Relaxed crystal structures

NiTeCl (P42/mmc), relaxed in r2SCAN:
{"group": "P4_2/mmc", "cell": {"a": 7.057, "c": 5.483}, "sites": [["Ni", "4j", 0.2684, 0, 0], ["Te", "4l", 0.2291, 0, 0.5], ["Cl", "4k", 0.2262, 0.5, 0.5]]}

NiCl2 (R-3m), relaxed in r2SCAN:
{"group": "R-3m", "cell": {"a": 3.469, "c": 17.983}, "sites": [["Ni", "3a", 0, 0, 0], ["Cl", "6c", 0, 0, 0.2601]]}

CsNiCl3 (P63/mmc), relaxed in r2SCAN:
{"group": "P6_3/mmc", "cell": {"a": 7.228, "c": 5.94}, "sites": [["Cs", "2d", "1/3", "2/3", 0.75], ["Ni", "2a", 0, 0, 0], ["Cl", "6h", 0.1516, 0.3032, 0.25]]}

Ni3Cl8 (P-3m1), relaxed in r2SCAN:
{"group": "P-3m1", "cell": {"a": 6.911, "c": 6.149}, "sites": [["Ni", "1a", 0, 0, 0], ["Ni", "2d", "1/3", "2/3", 0.1084], ["Cl", "6i", 0.1616, 0.8384, 0.2347], ["Cl", "2d", "1/3", "2/3", 0.768]]}

Ni2PdCl6 (P-3m1), relaxed in r2SCAN:
{"group": "P-3m1", "cell": {"a": 3.529, "c": 18.035}, "sites": [["Pd", "1a", 0, 0, 0], ["Ni", "2c", 0, 0, 0.3356], ["Cl", "2d", "1/3", "2/3", 0.0811], ["Cl", "2d", "1/3", "2/3", 0.4074], ["Cl", "2d", "1/3", "2/3", 0.7362]]}

Ni2PtCl6 (P-3m1), relaxed in r2SCAN:
{"group": "P-3m1", "cell": {"a": 3.551, "c": 17.94}, "sites": [["Pt", "1a", 0, 0, 0], ["Ni", "2c", 0, 0, 0.3355], ["Cl", "2d", "1/3", "2/3", 0.0813], ["Cl", "2d", "1/3", "2/3", 0.4073], ["Cl", "2d", "1/3", "2/3", 0.7363]]}

AgNi2Cl7 (P-3), relaxed in r2SCAN:
{"group": "P-3", "cell": {"a": 6.819, "c": 11.959}, "sites": [["Ni", "1a", 0, 0, 0], ["Ni", "3e", 0.5, 0, 0], ["Ag", "2d", "1/3", "2/3", 0.4995], ["Cl", "2d", "1/3", "2/3", 0.8879], ["Cl", "6g", 0.1677, 0.3333, 0.1118], ["Cl", "6g", 0.3738, 0.0012, 0.3871]]}

AgNi2Cl6 (C2/m), relaxed in r2SCAN:
{"group": "C2/m", "cell": {"a": 19.271, "b": 3.495, "c": 5.955, "beta": 94.39}, "sites": [["Ag", "2a", 0, 0, 0], ["Ni", "4i", 0.1711, 0.5, -0.0183], ["Cl", "4i", 0.0714, 0.5, 0.2121], ["Cl", "4i", 0.2242, 0, 0.2137], ["Cl", "4i", 0.3783, 0.5, 0.2479]]}

CuNi2Cl7 (P2/c), relaxed in r2SCAN:
{"group": "P2/c", "cell": {"a": 12.152, "b": 6.93, "c": 5.954, "beta": 88.95}, "sites": [["Ni", "2e", 0, 0.125, 0.25], ["Ni", "2e", 0, 0.6249, 0.25], ["Cu", "2d", 0.5, 0, 0], ["Cl", "4g", 0.1087, 0.1253, 0.5796], ["Cl", "4g", 0.1091, 0.625, 0.5794], ["Cl", "2f", 0.5, 0.7386, 0.25], ["Cl", "4g", 0.371, 0.1315, 0.2549]]}

AgNi2Cl7 (P2/c), relaxed in r2SCAN:
{"group": "P2/c", "cell": {"a": 12.297, "b": 6.88, "c": 6.126, "beta": 88.75}, "sites": [["Ni", "2e", 0, 0.1249, 0.25], ["Ni", "2e", 0, 0.625, 0.25], ["Ag", "2d", 0.5, 0, 0], ["Cl", "4g", 0.1063, 0.1254, 0.5781], ["Cl", "4g", 0.1067, 0.6247, 0.5778], ["Cl", "2f", 0.5, 0.7128, 0.25], ["Cl", "4g", 0.3614, 0.1452, 0.2561]]}

CuNi2Cl7 (P-3), relaxed in r2SCAN:
{"group": "P-3", "cell": {"a": 6.7, "c": 11.845}, "sites": [["Ni", "1a", 0, 0, 0], ["Ni", "3e", 0.5, 0, 0], ["Cu", "2d", "1/3", "2/3", 0.4999], ["Cl", "2d", "1/3", "2/3", 0.8849], ["Cl", "6g", 0.1673, 0.3333, 0.1149], ["Cl", "6g", 0.3919, 0.0006, 0.3932]]}

Ni2PdCl6 (P-3m1), relaxed in HSE06:
{"group": "P-3m1", "cell": {"a": 3.555, "c": 19.826}, "sites": [["Pd", "1a", 0, 0, 0], ["Ni", "2c", 0, 0, 0.3349], ["Cl", "2d", "1/3", "2/3", 0.0724], ["Cl", "2d", "1/3", "2/3", 0.4002], ["Cl", "2d", "1/3", "2/3", 0.7304]]}
